Relaxed structures: amorphous SiO2/HfO2 with an oxide layer of 75% La and 25% Ce

Each slab has the added oxide between SiO2 below and HfO2 above. Learned potentials melted, quenched and relaxed it. DFT then relaxed only its middle, for up to 12 steps.

A slab (Ce2Hf24La6O109Si24), relaxed in r2SCAN:
165
Lattice="10.5 0 0 0 10.5 0 0 0 30" pbc="T T F"
O 1.267 0.123 5.497
O 0.49 7.967 5.602
O 6.557 0.323 5.691
O 2.345 2.781 5.669
O 9.202 10.196 5.738
O 3.813 0.568 5.809
O 9.549 5.747 5.99
Si 2.338 1.19 6.127
O 5.148 8.707 6.098
Si 0.176 9.542 6.069
O 1.743 5.409 6.154
O 7.135 4.186 6.315
O 4.388 4.452 6.382
Si 0.481 6.482 6.387
O 7.004 6.656 6.411
Si 5.132 10.328 6.354
Si 2.765 4.144 6.524
Si 7.849 10.387 6.622
Si 8.097 5.47 6.691
Si 6.256 7.944 7.029
Si 5.749 4.013 7.206
O 7.51 8.94 7.293
O 1.971 1.234 7.71
O 0.181 9.492 7.683
O 5.652 2.505 7.76
O 7.8 0.941 7.884
O 5.297 0.058 7.98
O 0.517 6.892 7.961
O 2.685 3.723 8.095
O 8.501 5.274 8.266
O 5.387 7.601 8.36
Si 6.307 1.23 8.531
O 5.978 4.854 8.596
Si 2.272 2.344 8.84
Si 0.326 8.301 8.752
Si 7.364 5.059 9.41
O 9.549 8.095 9.708
O 1.673 8.497 9.655
O 1.029 3.111 9.788
O 3.306 1.708 9.902
Si 5.706 7.286 9.91
O 6.463 1.389 10.084
O 7.095 6.459 10.133
O 7.521 3.983 10.614
O 4.52 6.5 10.648
O 6.179 8.661 10.635
O 10.37 5.759 10.803
Si 0.908 4.363 10.898
O 2.42 4.955 11.012
Si 9.882 7.323 11.108
Si 1.92 8.77 11.274
Si 3.165 1.07 11.413
O 2.035 10.409 11.354
O 5.015 4.114 11.475
Si 6.266 0.919 11.6
Si 3.888 5.309 11.556
O 4.714 0.524 11.838
Si 6.545 3.853 11.934
O 0.521 8.156 11.883
O 8.512 7.713 12.005
Si 7.122 8.694 11.962
O 3.121 8.161 12.085
O 7.372 10.318 12.076
O 0.339 3.7 12.255
O 2.87 2.155 12.543
O 6.617 2.271 12.468
O 7.04 4.623 13.241
O 3.772 5.638 13.158
O 6.373 8.163 13.256
Si 0.299 3.713 13.883
La 4.129 8.106 14.14
O 3.139 10.227 14.22
La 8.031 6.552 14.347
Ce 3.989 1.704 14.405
O 10.33 2.239 14.398
O 1.716 4.314 14.424
O 9.612 4.707 14.414
Si 3.196 4.983 14.604
La 8.015 2.747 14.766
O 0.313 8.289 14.812
O 6.118 1.296 15.239
O 4.158 3.836 15.185
La 1.031 10.447 15.162
O 2.997 6.317 15.461
O 6.066 6.848 15.463
O 2.68 1.62 15.983
La 0.884 7.064 16.548
O 8.406 6.468 16.826
O 2.23 9.106 16.765
O 5.261 9.374 16.804
O 8.06 2.085 16.933
O 7.876 9.421 16.948
Hf 6.566 0.474 17.025
Hf 6.54 7.759 17.096
La 3.222 2.635 17.98
Ce 3.468 9.412 18.399
O 5.108 1.04 18.497
O 9.964 4.165 18.506
O 5.031 7.219 18.472
O 10.139 7.835 18.518
O 10.005 0.677 18.608
O 2.086 4.581 18.596
O 2.215 0.69 18.717
O 7.5 4.287 18.76
Hf 8.793 5.909 18.81
O 2.313 7.447 18.783
O 7.543 0.603 18.916
Hf 8.734 2.511 18.861
O 4.702 4.144 19.035
O 7.556 7.726 18.952
Hf 8.898 9.474 19.012
Hf 3.554 5.871 19.289
Hf 0.895 0.738 20.231
Hf 0.813 4.189 20.202
O 4.971 9.384 20.18
Hf 6.136 0.542 20.301
Hf 6.222 4.364 20.292
O 10.223 5.987 20.311
Hf 6.085 7.678 20.342
Hf 0.896 7.751 20.263
O 10.088 2.475 20.415
O 10.185 9.449 20.533
O 7.118 2.468 20.624
O 2.141 2.529 20.672
O 7.491 5.968 20.7
O 2.183 9.427 20.686
O 2.215 5.912 20.811
O 4.939 6.027 20.755
O 7.451 9.477 20.761
O 1.02 0.717 22.395
O 6.266 0.723 22.4
O 1.012 4.221 22.399
O 6.263 4.217 22.385
O 1.013 7.711 22.401
O 6.266 7.712 22.393
O 3.544 0.715 22.594
O 8.793 0.719 22.588
O 3.537 4.216 22.587
O 8.791 4.219 22.598
O 3.541 7.715 22.588
O 8.792 7.72 22.601
Hf 2.428 2.466 22.878
Hf 7.677 2.469 22.879
Hf 2.423 5.966 22.882
Hf 7.679 5.968 22.879
Hf 2.429 9.465 22.88
Hf 7.68 9.469 22.884
Hf 5.012 0.716 23.983
Hf 10.264 0.719 23.977
Hf 5.014 4.216 23.97
Hf 10.262 4.218 23.986
Hf 5.012 7.713 23.976
Hf 10.264 7.717 23.988
O 6.305 5.963 24.346
O 1.057 2.469 24.35
O 3.866 2.467 24.404
O 6.306 2.473 24.351
O 9.115 2.466 24.407
O 1.056 5.968 24.36
O 3.865 5.966 24.403
O 9.114 5.969 24.413
O 1.057 9.468 24.35
O 3.866 9.464 24.407
O 6.306 9.466 24.351
O 9.117 9.475 24.412

A slab (Ce2Hf24La6O109Si24), relaxed in r2SCAN:
165
Lattice="10.5 0 0 0 10.5 0 0 0 30" pbc="T T F"
O 7.506 3.908 5.36
O 10.264 2.8 5.638
O 5.923 6.235 5.55
Si 8.931 3.667 6.147
Si 6.281 4.722 6.122
O 4.933 3.802 6.194
O 3.517 6.931 6.179
O 5.306 8.948 6.192
O 1.143 0.468 6.268
O 2.437 2.69 6.274
Si 5.055 7.336 6.416
O 4.754 1.205 6.486
O 9.44 5.187 6.457
Si 0.943 2.064 6.553
O 1.452 8.335 6.674
Si 3.985 2.627 6.823
O 1.377 5.684 6.999
Si 2.263 7.018 7.182
Si 4.836 10.209 7.151
Si 1.723 9.815 7.253
O 8.547 2.899 7.529
O 6.855 5.044 7.611
O 3.308 9.922 7.578
Si 10.419 5.594 7.678
O 5.298 7.05 8.003
O 0.447 2.175 8.123
O 3.798 2.827 8.427
O 10.167 6.987 8.454
O 5.816 10.239 8.456
Si 6.586 6.3 8.595
Si 9.658 3 8.708
O 7.691 7.498 8.66
O 1.031 9.946 8.675
O 2.628 7.058 8.763
O 10.247 4.505 8.86
Si 9.049 7.447 9.538
Si 3.867 2.159 9.886
Si 6.249 0.171 9.955
O 6.425 5.606 10.033
O 7.864 0.423 10.143
O 2.732 1.043 10.143
O 5.439 1.639 10.103
O 9.034 2.664 10.106
O 9.427 8.883 10.09
Si 1.564 10.385 10.124
Si 2.768 7.504 10.335
La 7.077 3.568 10.654
O 4.278 7.306 10.747
O 2.229 9.025 10.694
O 0.212 0.425 10.872
O 3.787 3.43 10.873
O 8.8 6.513 10.853
Si 9.199 10.266 10.874
O 5.787 9.753 11.134
O 1.94 6.602 11.479
Si 4.1 3.641 12.446
Si 8.549 6.068 12.4
La 5.559 7.968 12.359
O 8.896 9.987 12.448
O 8.512 4.454 12.49
O 5.681 3.432 12.718
O 3.713 5.138 12.876
Si 2.652 6.358 12.926
O 3.185 2.545 13.213
O 9.732 6.856 13.206
O 7.223 6.48 13.291
O 3.436 7.626 13.595
O 4.848 0.712 14.025
O 1.543 5.919 14.066
Si 3.495 1.523 14.418
La 7.202 3.957 14.432
O 6.538 9.237 14.425
O 7.613 1.147 14.506
Si 0.162 6.634 14.495
Ce 9.307 9.838 14.524
O 2.28 0.46 14.704
Si 6.223 0.292 14.802
O 0.406 8.118 15.076
O 9.86 5.67 15.558
O 10.068 1.105 15.661
La 2.724 8.654 15.693
O 3.427 2.322 15.83
O 5.903 5.074 15.814
La 6.602 7.339 16.103
O 6.021 0.789 16.332
Hf 1.483 1.455 16.426
O 8.371 9.381 16.404
O 8.568 3.703 16.643
O 0.806 3.61 16.669
Si 9.975 4.525 16.72
O 4.796 8.567 16.717
Ce 8.136 1.172 16.985
O 1.368 10.063 17.04
La 4.736 3.608 17.671
O 2.341 2.087 18.213
O 2.694 7.648 18.237
O 6.85 2.428 18.328
O 9.975 5.192 18.264
O 6.726 7.776 18.415
O 9.487 0.191 18.503
O 2.924 4.851 18.559
O 6.604 5.074 18.581
O 10.043 8.026 18.631
O 9.914 2.681 18.703
Hf 4.896 9.095 18.699
O 6.604 10.318 18.692
O 3.188 10.146 18.79
Hf 1.245 3.707 18.921
Hf 1.358 9.009 18.873
Hf 8.191 3.84 18.99
Hf 8.292 9.03 19.025
O 4.661 2.294 19.782
Hf 3.025 6.338 19.983
O 4.715 7.606 20.002
Hf 3.005 1.172 20.092
Hf 6.396 1.258 20.144
Hf 6.433 6.386 20.091
Hf 10.056 6.56 20.137
Hf 9.933 1.275 20.2
O 1.33 7.571 20.404
O 8.259 7.577 20.425
O 1.131 10.341 20.45
O 1.294 2.383 20.458
O 8.141 2.395 20.472
O 1.135 5.075 20.477
O 8.367 5.101 20.546
O 4.75 5.205 20.598
O 8.3 10.309 20.645
O 4.845 10.365 20.613
O 3.001 0.998 22.24
O 6.502 1.002 22.24
O 10.002 0.997 22.241
O 3 6.245 22.224
O 6.497 6.249 22.223
O 10.004 6.246 22.227
O 3.001 3.716 22.425
O 6.503 3.721 22.427
O 10.005 3.716 22.423
O 3 8.971 22.431
O 6.502 8.974 22.435
O 10 8.97 22.431
Hf 1.253 4.833 22.706
Hf 4.751 4.832 22.706
Hf 8.255 4.832 22.704
Hf 1.251 10.085 22.723
Hf 4.751 10.085 22.722
Hf 8.252 10.086 22.724
Hf 3.002 2.248 23.822
Hf 6.503 2.25 23.822
Hf 10.004 2.25 23.822
Hf 3 7.492 23.813
Hf 6.5 7.492 23.813
Hf 10.001 7.494 23.814
O 1.254 0.951 24.199
O 4.752 0.95 24.198
O 8.252 0.953 24.199
O 1.251 3.395 24.241
O 4.75 3.393 24.238
O 8.255 3.395 24.237
O 1.254 6.196 24.183
O 4.749 6.195 24.181
O 8.249 6.198 24.177
O 1.249 8.638 24.244
O 4.749 8.636 24.242
O 8.252 8.638 24.246

A slab (Ce2Hf24La6O109Si24), relaxed in r2SCAN:
165
Lattice="10.5 0 0 0 10.5 0 0 0 30" pbc="T T F"
O 0.204 5.249 5.425
O 2.096 7.242 5.559
O 9.776 2.42 5.68
O 7.091 1.838 5.826
O 10 7.893 5.781
O 7.37 8.236 5.764
O 4.869 7.239 5.894
O 8.949 10.359 5.889
Si 0.604 6.722 6.046
Si 8.625 1.405 6.312
Si 10.411 3.842 6.262
O 4.255 3.054 6.43
Si 3.409 7.758 6.403
Si 8.78 8.806 6.362
O 3.461 9.398 6.428
Si 6.324 7.329 6.616
Si 5.748 2.313 6.713
O 1.421 3.504 6.845
O 7.015 5.874 6.805
O 5.224 0.851 7.234
O 9.135 4.276 7.175
O 2.651 1.291 7.421
Si 2.862 2.906 7.352
Si 3.783 0.12 7.459
O 6.499 3.457 7.585
Si 7.624 4.631 7.629
O 0.657 6.54 7.663
O 3.221 7.095 7.881
O 8.755 1.414 7.955
O 8.639 8.682 8.011
O 6.136 8.044 8.08
Si 1.826 6.92 8.705
O 3.176 3.6 8.81
O 3.758 9.966 8.92
Si 7.291 8.768 8.97
O 7.843 4.937 9.193
O 7.026 10.352 9.218
Si 8.037 1.143 9.373
O 1.578 8.384 9.356
O 7.112 2.37 9.848
O 0.644 3.312 9.752
O 1.89 5.711 9.79
Si 2.075 4.115 9.88
Si 2.863 9.191 10.034
O 9.372 1.283 10.395
Si 7.4 3.899 10.382
O 7.429 8.12 10.455
Si 10.077 2.693 10.804
O 3.602 8.105 10.927
O 2.277 10.425 10.932
O 8.852 3.702 11.207
O 6.216 4.284 11.333
O 2.631 3.785 11.369
Si 7.582 8.291 12.091
O 0.364 2.691 12.271
O 9.056 8.96 12.318
Si 2.343 0.082 12.54
Si 1.923 3.068 12.67
O 6.476 9.255 12.782
O 2.69 1.657 12.858
O 7.423 6.855 12.863
La 3.05 7.311 12.97
La 5.046 3.532 13.118
O 0.848 10.215 13.055
O 0.621 7.514 13.169
O 3.53 9.751 13.225
Si 10.348 8.926 13.314
O 6.516 1.721 13.452
O 4.917 5.951 13.589
La 8.647 3.055 13.791
O 2.361 4.012 13.867
Si 6.497 6.146 14.047
O 6.955 4.559 14.152
Ce 5.589 0.015 14.266
O 9.864 9.105 14.861
O 10.047 4.468 14.984
O 2.361 7.79 15.195
O 4.457 2.046 15.385
O 6.616 6.859 15.471
O 9.285 1.924 15.674
La 0.016 6.814 15.66
O 3.957 9.825 15.941
La 2.834 3.858 16.23
Si 2.726 8.836 16.347
O 6.373 0.081 16.467
Ce 9.879 0.128 16.657
O 1.537 9.887 16.848
Hf 9.704 3.755 16.854
O 1.05 2.722 17.006
Hf 4.59 0.953 17.104
O 9.124 5.721 17.075
O 1.591 5.619 17.156
O 8.583 8.957 17.299
O 7.773 3.372 17.438
La 6.986 6.134 17.664
O 2.839 8.052 17.756
O 3.45 2.403 18.029
Hf 7.183 9.82 18.319
O 8.562 0.895 18.417
O 3.977 10.219 18.636
O 0.481 0.708 18.748
O 6.046 1.443 18.706
O 6.136 8.113 18.67
Si 6.965 2.876 18.765
O 10.423 3.999 18.781
O 5.862 4.118 18.786
O 0.462 7.948 18.775
O 4.002 6.162 19.001
Hf 1.967 6.4 18.955
Hf 1.565 2.578 19.076
Hf 1.92 9.62 19.069
O 2.498 4.307 19.759
O 8.451 6.192 19.858
O 7.991 2.966 20.051
Hf 4.72 7.846 20.14
O 8.365 9.467 20.097
Hf 9.57 0.733 20.225
O 2.519 1.026 20.157
Hf 4.481 4.523 20.242
O 2.74 8.144 20.213
Hf 4.483 0.907 20.314
Hf 9.622 7.83 20.273
Hf 9.405 4.483 20.37
O 0.414 6.106 20.728
O 0.187 2.533 20.777
O 5.225 2.686 20.848
O 0.364 9.651 20.772
O 5.473 9.701 20.796
O 5.567 6.139 20.875
O 4.352 0.88 22.446
O 9.603 0.881 22.445
O 4.352 4.38 22.447
O 9.602 4.38 22.442
O 4.352 7.879 22.444
O 9.601 7.886 22.444
O 1.631 0.884 22.639
O 6.881 0.878 22.644
O 1.631 4.383 22.641
O 6.879 4.377 22.641
O 1.63 7.886 22.636
O 6.88 7.881 22.642
Hf 0.516 2.634 22.927
Hf 5.765 2.627 22.931
Hf 0.516 6.135 22.924
Hf 5.766 6.129 22.929
Hf 0.513 9.635 22.925
Hf 5.765 9.63 22.93
Hf 3.1 0.881 24.031
Hf 8.353 0.879 24.032
Hf 3.102 4.382 24.032
Hf 8.353 4.379 24.028
Hf 3.1 7.883 24.027
Hf 8.352 7.882 24.03
O 4.397 2.63 24.404
O 9.648 2.633 24.401
O 4.398 6.134 24.404
O 9.649 6.134 24.398
O 4.391 9.63 24.398
O 9.644 9.635 24.4
O 1.955 2.634 24.456
O 7.206 2.63 24.458
O 1.956 6.135 24.451
O 7.208 6.129 24.453
O 1.949 9.634 24.455
O 7.201 9.63 24.463

A slab (Ce2Hf24La6O109Si24), relaxed in r2SCAN:
165
Lattice="10.5 0 0 0 10.5 0 0 0 29" pbc="T T F"
O 7.592 0.254 5.042
O 5.003 0.852 5.032
O 8.409 8.034 5.047
O 2.281 0.068 5.318
O 10.147 10.115 5.268
O 7.334 5.437 5.419
O 4.732 4.597 5.482
O 6.743 2.852 5.587
Si 8.635 9.6 5.569
Si 6.46 1.243 5.702
Si 3.574 0.929 5.83
O 3.147 2.494 5.785
O 2.041 4.934 5.755
O 9.927 5.965 5.852
Si 8.407 6.592 5.877
Si 6.264 4.363 6.037
Si 3.355 4.049 6.17
Si 0.918 10.482 6.216
Si 0.693 5.272 6.623
O 0.814 1.424 6.939
O 8.428 9.501 7.178
O 3.861 0.274 7.306
O 6.341 0.931 7.294
O 0.218 3.897 7.288
O 7.872 6.981 7.37
O 0.94 9.397 7.42
O 5.873 8.886 7.485
O 6.105 4.55 7.669
O 3.555 4.084 7.796
O 1.153 6.205 7.851
Si 7.405 8.448 7.874
Si 5.293 10.36 7.947
Si 0.314 2.493 8.029
O 9.287 2.164 8.422
Si 4.897 4.13 8.709
Si 0.704 9.395 9.046
O 1.35 2.59 9.255
Si 0.456 6.26 9.329
O 9.386 5.924 9.479
O 7.555 8.502 9.468
O 5.235 10.422 9.548
O 0.397 7.891 9.59
O 5.535 2.916 9.668
O 2.175 9.703 9.675
O 10.066 10.488 9.652
Si 9.308 1.441 9.874
O 4.342 5.072 9.908
O 7.669 4.315 10.222
O 1.091 4.992 10.201
O 7.787 1.562 10.486
O 5.444 7.253 10.507
O 2.836 7.232 10.624
Si 6.901 2.978 10.665
Si 0.969 3.4 10.654
Si 6.866 7.934 10.82
Si 8.626 5.486 10.854
Si 4.174 6.339 10.926
O 10.109 2.408 10.97
Si 2.538 8.808 10.987
Si 5.191 10.216 11.15
O 7.822 6.806 11.447
O 3.948 9.281 11.616
O 6.512 9.316 11.666
O 2.004 3.112 11.832
O 5.033 1.011 12.038
O 9.578 4.963 12.012
O 1.334 9.113 11.991
Ce 4.193 3.213 12.137
O 6.463 3.212 12.195
O 4.12 5.665 12.384
La 9.156 1.121 13.348
Si 1.127 8.946 13.623
O 1.186 7.331 13.806
O 10.308 9.793 14
O 4.157 3.007 14.084
La 10.138 5.507 14.176
O 2.467 9.733 14.213
O 10.186 2.663 14.446
O 6.049 7.718 14.394
La 5.49 9.895 14.384
O 7.165 0.981 14.481
La 3.344 6.455 14.742
O 1.795 4.797 14.929
O 7.854 4.933 14.868
La 6.473 3.164 15.123
La 1.845 2.613 15.302
O 8.864 7.49 15.305
Hf 7.053 6.585 15.657
O 3.547 0.711 15.829
O 5.135 5.117 15.834
O 4.022 8.582 15.862
Si 2.755 9.662 15.915
O 1.468 8.626 16.141
Ce 9.954 8.408 16.942
O 0.481 0.081 17.34
O 5.555 2.836 17.352
O 0.393 6.231 17.351
O 5.943 7.061 17.354
O 3.045 3.035 17.482
O 8.271 3.047 17.527
O 0.341 3.059 17.458
O 8.262 6.206 17.474
O 3.262 6.46 17.538
O 5.574 10.043 17.505
O 8.396 10.214 17.519
Hf 4.364 4.676 17.701
O 2.995 9.909 17.692
Hf 4.338 1.194 17.862
Hf 9.574 1.37 17.966
Hf 9.621 4.743 17.993
Hf 4.417 8.283 17.973
O 5.843 4.829 19.018
Hf 1.714 6.53 18.978
O 0.589 8.317 18.956
Hf 7.021 10.003 19.046
Hf 6.904 3.012 19.066
Hf 1.7 3.067 19.102
Hf 7.069 6.665 19.085
Hf 1.545 10.085 19.107
O 5.797 1.282 19.319
O 0.549 4.782 19.421
O 3.047 1.294 19.465
O 0.47 1.369 19.473
O 3.08 4.734 19.467
O 3.051 8.188 19.544
O 5.781 8.337 19.464
O 8.3 8.276 19.475
O 8.296 1.324 19.555
O 8.326 4.755 19.577
O 1.915 3.031 21.186
O 7.164 3.034 21.197
O 1.912 6.535 21.19
O 7.16 6.537 21.202
O 1.911 10.026 21.186
O 7.158 10.03 21.198
O 4.444 3.03 21.387
O 9.691 3.032 21.391
O 4.442 6.53 21.384
O 9.689 6.532 21.39
O 4.44 10.028 21.392
O 9.687 10.027 21.395
Hf 3.33 1.278 21.669
Hf 8.579 1.28 21.68
Hf 3.329 4.779 21.668
Hf 8.576 4.78 21.683
Hf 3.325 8.278 21.671
Hf 8.573 8.28 21.685
Hf 0.669 3.028 22.774
Hf 5.914 3.028 22.78
Hf 0.663 6.528 22.776
Hf 5.908 6.529 22.784
Hf 0.667 10.026 22.775
Hf 5.912 10.028 22.784
O 1.962 1.276 23.139
O 1.962 4.775 23.143
O 1.962 8.281 23.149
O 4.767 1.28 23.203
O 7.209 1.281 23.151
O 10.022 1.28 23.203
O 4.765 4.782 23.2
O 7.208 4.777 23.158
O 10.021 4.782 23.205
O 4.765 8.276 23.203
O 7.208 8.284 23.163
O 10.019 8.276 23.207

A slab (Ce2Hf24La6O109Si24), relaxed in r2SCAN:
165
Lattice="10.5 0 0 0 10.5 0 0 0 30" pbc="T T F"
O 1.678 7.81 5.339
O 2.26 10.498 5.571
O 1.025 2.388 5.781
O 1.518 5.007 5.836
O 9.948 6.637 5.804
O 4.038 8.484 5.991
O 7.526 5.428 6.11
Si 1.042 6.544 6.12
Si 2.509 8.99 6.097
Si 2.102 1.363 6.447
O 3.497 2.172 6.436
O 5.747 3.474 6.511
O 9.637 4.157 6.529
O 5.216 6.1 6.471
O 5.687 0.768 6.596
Si 0.705 3.779 6.556
Si 9.001 5.64 6.658
Si 6.244 4.941 6.957
Si 4.938 7.596 6.999
Si 4.978 2.168 7.051
O 6.199 8.6 7.271
O 2.074 9.091 7.649
O 1.365 6.654 7.719
Si 6.011 10.142 7.738
O 1.629 1.094 7.995
O 0.963 3.523 8.158
O 8.922 6.267 8.15
O 7.383 0.137 8.406
O 4.189 7.248 8.367
O 9.574 1.588 8.455
O 6.573 4.87 8.564
Si 1.471 7.997 8.645
O 4.911 2.234 8.694
Si 0.591 2.062 8.798
O 4.709 10.22 8.764
O 10.448 8.305 9.072
Si 8.236 1.189 9.274
Si 9.152 7.358 9.294
O 7.428 2.597 9.431
Si 4.565 1.05 9.746
Si 7.185 4.117 9.862
Si 3.967 7.651 9.9
O 2.379 7.866 9.992
O 3.13 1.271 10.338
O 0.707 1.79 10.36
O 8.605 4.737 10.409
O 8.173 7.595 10.44
O 8.509 0.646 10.754
O 5.635 0.922 10.921
O 6.093 4.483 10.988
O 5.016 7.701 10.998
O 0.614 4.68 11.309
Si 1.912 1.441 11.404
O 3.394 4.74 11.392
Si 9.571 4.356 11.707
O 9.266 2.828 12.05
Si 4.851 4.396 12.093
Si 1.986 4.371 12.21
O 1.912 0.165 12.342
Si 8.648 1.327 12.257
O 2.013 2.748 12.327
Si 5.566 1.398 12.498
O 4.854 2.855 12.55
La 6.919 6.839 12.523
O 7.136 1.566 12.899
O 9.082 5.355 12.896
O 5.276 5.514 13.146
O 9.459 0.38 13.195
O 4.777 0.353 13.391
O 1.93 5.063 13.612
O 0.185 7.354 13.878
Hf 2.833 0.286 14.17
Si 9.576 6.263 14.257
O 8.161 7.111 14.436
La 9.586 9.339 14.878
O 2.915 2.015 14.952
O 8.822 2.897 15.073
O 1.071 0.056 15.195
O 7.296 9.939 15.282
La 2.094 6.359 15.526
Ce 7.327 1.713 15.614
O 5.711 3.165 15.622
O 10.042 5.461 15.581
O 3.387 9.39 15.584
La 0.42 2.828 16.053
O 2.308 4.3 16.429
O 0.753 8.133 16.512
La 5.705 9.006 16.596
Ce 3.971 2.878 16.678
O 4.803 6.847 16.79
O 9.242 0.906 16.86
Hf 1.832 9.711 16.907
O 5.588 0.985 17.164
O 1.8 1.297 17.398
La 9.107 6.073 17.934
O 7.069 7.535 18.188
O 10.426 4.135 18.254
O 4.361 4.329 18.462
O 7.115 4.91 18.547
Hf 5.412 6.17 18.533
O 3.258 9.629 18.514
O 0.389 9.851 18.705
O 7.265 10.048 18.686
Hf 9.087 0.63 18.786
O 3.879 1.779 19.034
O 0.653 6.844 19.013
O 3.396 6.846 19.067
Hf 5.827 1.03 19.184
O 7.669 2.097 19.164
Hf 1.958 1.013 19.367
O 10.461 1.793 19.668
Si 2.014 6.483 19.77
Hf 0.3 3.695 20.128
O 8.954 7.513 20.101
O 5.479 7.621 20.138
Hf 7.267 8.576 20.078
Hf 3.954 3.498 20.243
Hf 7.19 3.83 20.217
Hf 0.136 8.599 20.302
Hf 3.741 8.708 20.254
O 2.088 2.659 20.491
O 2.002 5.053 20.537
O 5.658 2.469 20.605
O 5.398 10.121 20.607
O 9.037 4.606 20.684
O 5.502 4.979 20.72
O 9.033 10.017 20.656
O 2.073 10.127 20.791
O 1.985 7.662 20.897
O 0.268 3.728 22.377
O 3.766 3.726 22.373
O 7.268 3.727 22.375
O 0.268 8.982 22.361
O 3.768 8.977 22.362
O 7.265 8.979 22.363
O 0.267 1.008 22.558
O 3.767 1.003 22.557
O 7.267 1.003 22.561
O 0.268 6.253 22.557
O 3.768 6.25 22.568
O 7.268 6.251 22.567
Hf 2.016 10.388 22.844
Hf 5.516 10.387 22.843
Hf 9.017 10.39 22.843
Hf 2.016 5.136 22.857
Hf 5.517 5.137 22.858
Hf 9.018 5.136 22.859
Hf 0.268 7.724 23.944
Hf 3.768 7.725 23.95
Hf 7.268 7.726 23.949
Hf 0.267 2.47 23.957
Hf 3.767 2.469 23.953
Hf 7.267 2.469 23.955
O 2.018 3.762 24.329
O 5.516 3.762 24.328
O 9.016 3.762 24.331
O 2.016 9.015 24.315
O 5.515 9.016 24.316
O 9.014 9.015 24.312
O 2.017 1.32 24.375
O 5.515 1.32 24.373
O 9.017 1.32 24.377
O 2.013 6.575 24.379
O 5.518 6.575 24.382
O 9.021 6.576 24.379

A slab (Ce2Hf24La6O109Si24), relaxed in r2SCAN:
165
Lattice="10.5 0 0 0 10.5 0 0 0 29" pbc="T T F"
O 0.426 2.668 5.017
O 3.056 2.138 5.139
O 5.72 2.302 5.082
O 8.345 2.953 5.169
O 6.562 4.777 5.647
Si 6.883 3.196 5.777
Si 4.426 1.811 5.93
Si 9.728 3.36 5.877
Si 1.737 2.535 5.972
O 10.031 4.957 6.002
O 4.343 6.039 5.971
O 3.531 8.483 6.05
O 1.696 6.511 6.15
O 4.562 0.267 6.306
Si 3.181 6.99 6.552
O 1.871 3.975 6.741
Si 5.746 5.693 6.696
Si 0.891 5.282 6.842
O 1.403 1.349 7.048
O 6.633 6.939 7.184
Si 4.098 9.515 7.173
O 4.299 2.592 7.353
O 6.863 2.815 7.372
O 9.836 2.84 7.431
O 9.449 0.381 7.906
Si 0.095 1.511 8.004
O 5.412 4.876 8.057
O 5.341 8.984 8.062
Si 5.512 3.273 8.172
O 3.284 7.019 8.186
O 7.892 8.933 8.234
O 2.936 9.624 8.324
O 0.522 5.616 8.381
Si 6.588 8.017 8.388
Si 8.397 10.254 9.04
Si 2.665 8.224 9.13
O 7.151 0.831 9.316
O 1.047 8.047 9.269
O 0.645 1.873 9.477
Si 0.285 6.649 9.555
O 5.509 2.814 9.711
O 9.204 6.79 9.696
O 6.63 7.337 9.874
Si 6.404 1.693 10.476
O 8.766 9.826 10.529
Si 7.893 6.576 10.618
O 3.355 8.1 10.566
O 7.594 4.999 10.811
Si 0.571 2.586 10.912
O 9.77 3.535 11.022
O 0.909 6.114 10.973
O 1.84 3.617 11.198
O 5.492 0.776 11.449
O 7.44 2.468 11.487
Si 8.314 3.816 11.662
Si 1.803 5.083 11.931
O 0.616 1.39 11.974
O 8.181 7.295 12.014
La 6.994 9.319 12.039
O 3.284 5.808 12.085
Si 3.608 7.497 12.074
O 5.101 7.776 12.53
La 10.428 7.497 13.019
O 2.412 8.104 13.014
Ce 3.925 1.519 13.189
O 8.517 4.259 13.204
O 9.805 9.799 13.238
O 1.004 5.16 13.329
Si 0.187 0.643 13.386
O 2.948 3.241 13.888
O 1.71 0.351 13.98
O 5.414 2.347 14.141
O 7.093 10.278 14.24
O 9.951 1.813 14.257
O 4.365 10.092 14.358
O 8.75 6.574 14.605
La 4.433 4.914 14.716
Si 8.236 5.046 14.653
Hf 2.34 9.073 14.943
O 6.714 4.672 14.992
La 0.929 3.525 15.121
Si 5.774 9.995 15.141
O 0.569 8.232 15.151
La 7.791 1.938 15.448
O 3.596 7.57 15.637
O 6.073 8.462 15.692
O 9.181 4.25 15.77
La 8.8 8.602 15.947
O 2.614 4.777 16.251
O 9.127 0.289 16.427
O 5.899 0.496 16.402
Si 4.898 7.7 16.559
O 2.53 10.105 16.601
O 5.372 6.187 16.856
O 8.222 7.023 17.785
O 4.76 8.653 17.902
O 0.65 3.871 18.032
O 7.603 1.561 18.113
O 0.619 1.315 18.167
Hf 2.388 4.989 18.215
Ce 9.406 5.342 18.22
O 0.346 9.246 18.234
O 7.668 9.447 18.247
O 4.195 3.75 18.261
O 7.412 4.252 18.293
Hf 2.138 0.015 18.423
Hf 5.988 0.201 18.444
Hf 9.338 0.268 18.446
O 4.049 0.817 18.532
O 1 6.474 18.528
Hf 5.64 5.189 18.624
O 3.733 6.266 19.067
Hf 7.749 8.001 19.675
Hf 4.053 2.452 19.834
Hf 0.608 2.673 19.764
Hf 7.606 2.8 19.77
O 6.104 6.798 19.778
Hf 0.478 7.981 19.756
Hf 4.351 7.98 19.798
O 5.936 1.565 19.988
O 9.328 1.603 19.997
O 9.353 6.795 20.025
O 2.446 8.978 19.969
O 2.249 1.454 20.089
O 2.321 4.022 20.151
O 9.398 4.083 20.16
O 5.894 9.348 20.187
O 9.352 9.361 20.233
O 5.825 4.046 20.316
O 0.627 2.912 21.89
O 4.129 2.912 21.887
O 7.637 2.91 21.89
O 0.627 8.163 21.879
O 4.128 8.164 21.88
O 7.632 8.159 21.882
O 0.627 0.19 22.074
O 4.131 0.19 22.076
O 7.63 0.187 22.071
O 0.625 5.437 22.082
O 4.126 5.436 22.083
O 7.629 5.436 22.082
Hf 2.375 4.323 22.372
Hf 5.878 4.324 22.374
Hf 9.377 4.319 22.377
Hf 2.377 9.576 22.36
Hf 5.879 9.573 22.363
Hf 9.378 9.57 22.36
Hf 0.627 1.655 23.469
Hf 4.13 1.659 23.469
Hf 7.63 1.652 23.469
Hf 0.626 6.911 23.466
Hf 4.125 6.912 23.466
Hf 7.628 6.909 23.468
O 2.379 2.95 23.844
O 5.877 2.95 23.843
O 2.374 8.203 23.832
O 5.874 8.205 23.838
O 9.378 8.202 23.838
O 2.378 0.509 23.888
O 5.882 0.508 23.892
O 9.376 0.503 23.89
O 9.378 2.947 23.852
O 2.375 5.762 23.896
O 5.877 5.764 23.896
O 9.375 5.76 23.899
